Relaxed crystal structures

AgZn2GaO4 (I-42m), relaxed in HSE06:
{"group": "I-42m", "cell": {"a": 4.838, "c": 8.698}, "sites": [["Ag", "2a", 0, 0, 0], ["Zn", "4d", 0, 0.5, 0.25], ["Ga", "2b", 0, 0, 0.5], ["O", "8i", 0.2086, 0.2086, 0.3646]]}

Ba2ZnTeO6 (Fm-3m), relaxed in HSE06:
{"group": "Fm-3m", "cell": {"a": 8.141}, "sites": [["Ba", "8c", 0.25, 0.25, 0.25], ["Zn", "4b", 0.5, 0.5, 0.5], ["Te", "4a", 0, 0, 0], ["O", "24e", 0.2369, 0, 0]]}

Ba2ZnUO6 (Fm-3m), relaxed in HSE06:
{"group": "Fm-3m", "cell": {"a": 8.39}, "sites": [["Ba", "8c", 0.25, 0.25, 0.25], ["Zn", "4b", 0.5, 0.5, 0.5], ["U", "4a", 0, 0, 0], ["O", "24e", 0.2457, 0, 0]]}

Ra2ZnTeO6 (Fm-3m), relaxed in HSE06:
{"group": "Fm-3m", "cell": {"a": 8.267}, "sites": [["Ra", "8c", 0.25, 0.25, 0.25], ["Zn", "4b", 0.5, 0.5, 0.5], ["Te", "4a", 0, 0, 0], ["O", "24e", 0.2348, 0, 0]]}

Pb2ZnTeO6 (Fm-3m), relaxed in HSE06:
{"group": "Fm-3m", "cell": {"a": 8.004}, "sites": [["Pb", "8c", 0.25, 0.25, 0.25], ["Zn", "4b", 0.5, 0.5, 0.5], ["Te", "4a", 0, 0, 0], ["O", "24e", 0.239, 0, 0]]}

AgZn2ScO4 (P-3m1), relaxed in HSE06:
{"group": "P-3m1", "cell": {"a": 3.226, "c": 11.455}, "sites": [["Sc", "1a", 0, 0, 0], ["Ag", "1b", 0, 0, 0.5], ["Zn", "2d", "1/3", "2/3", 0.2613], ["O", "2d", "1/3", "2/3", 0.0895], ["O", "2c", 0, 0, 0.3169]]}

AgZn2RhO4 (P-3m1), relaxed in HSE06:
{"group": "P-3m1", "cell": {"a": 3.167, "c": 11.391}, "sites": [["Rh", "1a", 0, 0, 0], ["Ag", "1b", 0, 0, 0.5], ["Zn", "2d", "1/3", "2/3", 0.2565], ["O", "2d", "1/3", "2/3", 0.0834], ["O", "2c", 0, 0, 0.3158]]}

CuZn2RhO4 (P-3m1), relaxed in HSE06:
{"group": "P-3m1", "cell": {"a": 3.173, "c": 10.857}, "sites": [["Rh", "1a", 0, 0, 0], ["Cu", "1b", 0, 0, 0.5], ["Zn", "2d", "1/3", "2/3", 0.2688], ["O", "2d", "1/3", "2/3", 0.0872], ["O", "2c", 0, 0, 0.3297]]}

Zn2AuScO4 (P-3m1), relaxed in r2SCAN:
{"group": "P-3m1", "cell": {"a": 3.23, "c": 11.321}, "sites": [["Sc", "1a", 0, 0, 0], ["Au", "1b", 0, 0, 0.5], ["Zn", "2d", "1/3", "2/3", 0.2641], ["O", "2d", "1/3", "2/3", 0.0909], ["O", "2c", 0, 0, 0.3169]]}

LuZn3AuO5 (R3m), relaxed in r2SCAN:
{"group": "R3m", "cell": {"a": 3.316, "c": 41.612}, "sites": [["Lu", "3a", 0, 0, 0], ["Au", "3a", 0, 0, 0.8639], ["Zn", "3a", 0, 0, 0.7401], ["Zn", "3a", 0, 0, 0.135], ["Zn", "3a", 0, 0, 0.2597], ["O", "3a", 0, 0, 0.693], ["O", "3a", 0, 0, 0.0875], ["O", "3a", 0, 0, 0.8142], ["O", "3a", 0, 0, 0.9134], ["O", "3a", 0, 0, 0.3067]]}

Ag4Zn4Sn3O12 (R3m), relaxed in r2SCAN:
{"group": "R3m", "cell": {"a": 6.391, "c": 26.732}, "sites": [["Sn", "9b", 0.5001, 0.4999, 0], ["Zn", "9b", 0.1679, 0.8321, 0.1114], ["Zn", "3a", 0, 0, 0.7856], ["Ag", "3a", 0, 0, 0.2121], ["Ag", "9b", 0.4958, 0.5042, 0.2171], ["O", "9b", 0.1834, 0.8166, 0.0393], ["O", "9b", 0.8187, 0.1813, 0.9614], ["O", "3a", 0, 0, 0.7096], ["O", "3a", 0, 0, 0.2912], ["O", "3a", 0, 0, 0.1339], ["O", "9b", 0.4986, 0.5014, 0.1384]]}

Ag4Zn4Sn3O12 (R3m), relaxed in HSE06:
{"group": "R3m", "cell": {"a": 6.426, "c": 26.671}, "sites": [["Sn", "9b", 0.5001, 0.4999, 0], ["Zn", "9b", 0.168, 0.832, 0.1116], ["Zn", "3a", 0, 0, 0.7856], ["Ag", "3a", 0, 0, 0.2121], ["Ag", "9b", 0.4958, 0.5042, 0.2173], ["O", "9b", 0.185, 0.815, 0.0389], ["O", "9b", 0.8167, 0.1833, 0.9617], ["O", "3a", 0, 0, 0.7093], ["O", "3a", 0, 0, 0.2911], ["O", "3a", 0, 0, 0.1339], ["O", "9b", 0.4989, 0.5011, 0.1386]]}

Ag4Zn4Pt3O12 (R3m), relaxed in HSE06:
{"group": "R3m", "cell": {"a": 6.301, "c": 26.448}, "sites": [["Pt", "9b", 0.5002, 0.4998, 0], ["Zn", "9b", 0.1678, 0.8322, 0.1103], ["Zn", "3a", 0, 0, 0.7844], ["Ag", "3a", 0, 0, 0.2154], ["Ag", "9b", 0.4943, 0.5057, 0.2181], ["O", "9b", 0.1828, 0.8172, 0.0378], ["O", "9b", 0.8186, 0.1814, 0.9625], ["O", "3a", 0, 0, 0.7026], ["O", "3a", 0, 0, 0.2977], ["O", "3a", 0, 0, 0.1358], ["O", "9b", 0.4994, 0.5006, 0.1387]]}

Ag4Zn4Sn3O12 (R3m), relaxed in HSE06:
{"group": "R3m", "cell": {"a": 6.529, "c": 26.644}, "sites": [["Sn", "9b", 0.4976, 0.5024, 0], ["Zn", "9b", 0.1653, 0.8347, 0.117], ["Zn", "3a", 0, 0, 0.7856], ["Ag", "3a", 0, 0, 0.0137], ["Ag", "9b", 0.4956, 0.5044, 0.2174], ["O", "9b", 0.1908, 0.8092, 0.0411], ["O", "9b", 0.8154, 0.1846, 0.9626], ["O", "3a", 0, 0, 0.7086], ["O", "3a", 0, 0, 0.2934], ["O", "3a", 0, 0, 0.1293], ["O", "9b", 0.5002, 0.4998, 0.1388]]}

Ag4Zn4Sn3O12 (P3m1), relaxed in HSE06:
{"group": "P3m1", "cell": {"a": 6.415, "c": 8.903}, "sites": [["Sn", "3d", 0.5003, 0.4997, 0], ["Zn", "3d", 0.1667, 0.8333, 0.3348], ["Zn", "1c", "2/3", "1/3", 0.3565], ["Ag", "1b", "1/3", "2/3", 0.6418], ["Ag", "3d", 0.8332, 0.1668, 0.651], ["O", "3d", 0.1839, 0.8161, 0.1169], ["O", "3d", 0.8166, 0.1834, 0.8841], ["O", "1c", "2/3", "1/3", 0.128], ["O", "1b", "1/3", "2/3", 0.8757], ["O", "1b", "1/3", "2/3", 0.4119], ["O", "3d", 0.8358, 0.1642, 0.4133]]}
